Relaxed structures from a DFT study of one Ag atom on free-standing graphene with a trivacancy

They can include metastable forms and reference structures, such as a clean host or a free molecule. Learned potentials proposed many of the starting structures, and made any amorphous part.

A slab (AgC69), relaxed in r2SCAN+rVV10:
70
Lattice="14.7285 0 0 -7.3642 12.7552 0 0 0 14" pbc="T T F"
C 4.904 0.119 6.227
C 7.362 0.13 6.21
C 9.819 0.121 6.23
C 4.895 1.532 6.227
C 9.829 1.531 6.226
C 7.362 1.555 6.211
C 6.128 2.261 6.216
C 8.594 2.261 6.215
C 3.665 3.632 6.249
C 11.059 3.635 6.244
C 6.136 3.687 6.219
C 8.59 3.688 6.218
C -2.456 4.358 6.238
C 2.451 4.358 6.244
C 4.897 4.381 6.228
C 7.362 4.413 6.216
C 9.826 4.383 6.225
C -2.464 5.789 6.217
C -0.001 5.769 6.238
C 2.463 5.787 6.221
C 4.919 5.83 6.219
C 9.808 5.83 6.216
C 7.363 5.857 6.214
C -3.692 6.525 6.212
C -1.228 6.483 6.217
C 1.225 6.484 6.219
C 3.689 6.525 6.216
C 6.147 6.585 6.214
C 8.577 6.586 6.212
C -1.224 7.904 6.204
C 1.225 7.904 6.206
C -3.695 7.958 6.208
C 3.693 7.956 6.211
C 6.162 8.054 6.211
C 8.567 8.054 6.21
C -2.449 8.621 6.203
C -0.001 8.614 6.202
C 2.447 8.621 6.206
C -4.919 8.715 6.212
C 4.917 8.714 6.214
C 7.364 8.86 6.208
C -2.429 10.037 6.204
C 0 10.04 6.201
C 2.43 10.036 6.208
C -4.895 10.147 6.223
C 4.897 10.145 6.226
C 7.366 10.458 6.205
C -3.625 10.743 6.216
C 3.624 10.744 6.22
C -1.213 10.752 6.204
C 1.211 10.753 6.206
C -5.978 11.086 6.226
C 5.984 11.072 6.227
C -3.679 12.146 6.235
C 3.675 12.148 6.24
C -1.225 12.17 6.211
C 1.222 12.172 6.213
C 2.383 1.396 6.334
C 12.339 1.404 6.337
C 3.634 2.174 6.257
C 11.087 2.178 6.257
C -1.229 3.634 6.3
C 1.228 3.634 6.305
C -0.001 4.344 6.29
C -4.979 12.676 6.265
C 4.967 12.686 6.271
C -1.204 2.208 6.47
C 1.199 2.206 6.472
C -0.002 1.57 6.773
Ag 7.36 12.473 7.799

A slab (AgC69, net moment 1 μB), relaxed in r2SCAN+rVV10:
70
Lattice="14.7285 0 0 -7.3642 12.7552 0 0 0 14" pbc="T T F"
C 7.366 5.796 6.944
C 9.825 5.785 6.949
C 6.135 6.504 6.943
C 8.591 6.497 6.939
C 6.116 7.917 6.936
C 8.573 7.919 6.937
C 4.9 8.645 6.944
C 7.327 8.611 6.934
C 7.314 10.042 6.946
C 7.358 0.139 6.992
C 9.827 0.124 6.979
C 12.279 0.054 6.979
C 2.467 0.235 7.046
C 4.888 0.156 7.017
C 9.848 1.531 6.978
C 12.354 1.467 6.995
C 4.918 1.57 7.017
C 7.377 1.555 6.989
C 11.094 2.206 6.981
C -1.171 2.269 7.024
C 3.71 2.305 7.03
C 6.153 2.268 6.996
C 8.612 2.251 6.976
C 11.076 3.643 6.974
C -1.213 3.691 7.006
C 3.698 3.719 7.012
C 6.15 3.682 6.98
C 8.608 3.663 6.964
C 1.244 3.751 7.03
C -2.444 4.385 6.981
C 0.001 4.421 7.012
C 2.474 4.439 7.011
C 4.922 4.404 6.984
C 7.378 4.378 6.96
C 9.843 4.36 6.96
C -2.457 5.802 6.971
C -0.009 5.834 6.991
C 2.459 5.841 6.985
C 4.91 5.815 6.962
C -3.686 6.503 6.956
C -1.239 6.529 6.977
C 1.218 6.537 6.982
C 3.686 6.535 6.965
C -3.696 7.922 6.957
C -1.249 7.947 6.973
C 1.208 7.947 6.971
C 3.674 7.949 6.954
C -4.924 8.619 6.95
C 2.436 8.643 6.961
C -2.48 8.65 6.97
C -0.023 8.653 6.974
C -4.941 10.039 6.97
C -2.493 10.077 6.986
C -0.028 10.072 6.979
C 2.428 10.056 6.964
C 4.891 10.077 6.953
C 3.64 10.743 6.962
C 8.557 10.654 6.969
C -3.716 10.779 6.995
C -1.253 10.781 6.991
C 1.2 10.771 6.976
C 6.066 10.794 6.957
C -3.733 12.215 7.022
C -1.246 12.195 7.001
C 1.221 12.18 6.982
C 3.696 12.152 6.973
Ag -6.846 12.471 7.042
C 0.056 1.648 7.066
C 2.483 1.626 7.052
C 1.248 2.358 7.058

A slab (C69, net moment 1 μB), relaxed in r2SCAN+rVV10:
69
Lattice="14.7285 0 0 -7.3642 12.7552 0 0 0 14" pbc="T T F"
C 4.902 0.113 7
C 7.361 0.125 7
C 9.819 0.115 7
C 2.396 1.367 7
C 12.326 1.373 7
C 4.9 1.526 7
C 9.824 1.526 7
C -0.002 1.604 7
C 7.362 1.552 7
C -1.23 2.189 7
C 1.224 2.188 7
C 3.64 2.164 7
C 11.081 2.167 7
C 6.13 2.259 7
C 8.59 2.26 7
C -1.238 3.633 7
C 1.235 3.633 7
C 3.668 3.626 7
C 11.055 3.629 7
C 6.137 3.686 7
C 8.587 3.687 7
C -0.002 4.332 7
C -2.463 4.358 7
C 2.457 4.357 7
C 4.899 4.381 7
C 7.361 4.415 7
C 9.823 4.382 6.999
C -2.469 5.789 7
C -0.001 5.763 7
C 2.466 5.788 7
C 4.922 5.833 7
C 9.804 5.833 6.999
C 7.362 5.863 7
C -3.696 6.528 7
C -1.229 6.478 7
C 1.225 6.478 7
C 3.691 6.528 7
C 6.149 6.593 7
C 8.574 6.594 7
C -1.225 7.899 7
C 1.225 7.9 7
C -3.7 7.962 7
C 3.697 7.961 7.001
C 6.166 8.069 7
C 8.56 8.069 7
C -2.451 8.618 7
C -0.002 8.608 7
C 2.447 8.618 7.001
C -4.925 8.727 7
C 4.921 8.726 7
C 7.362 8.885 7
C -2.431 10.033 7
C -0.001 10.036 7
C 2.43 10.033 7
C -4.904 10.159 7
C 4.903 10.158 7
C 7.364 10.527 7
C -3.625 10.739 7
C -1.213 10.748 7
C 1.21 10.749 7
C 3.622 10.74 7
C -5.975 11.127 7
C 5.978 11.114 7
C -3.679 12.14 7
C 3.673 12.141 7
C -1.225 12.165 7
C 1.221 12.166 7
C -4.993 12.648 7
C 4.98 12.657 7
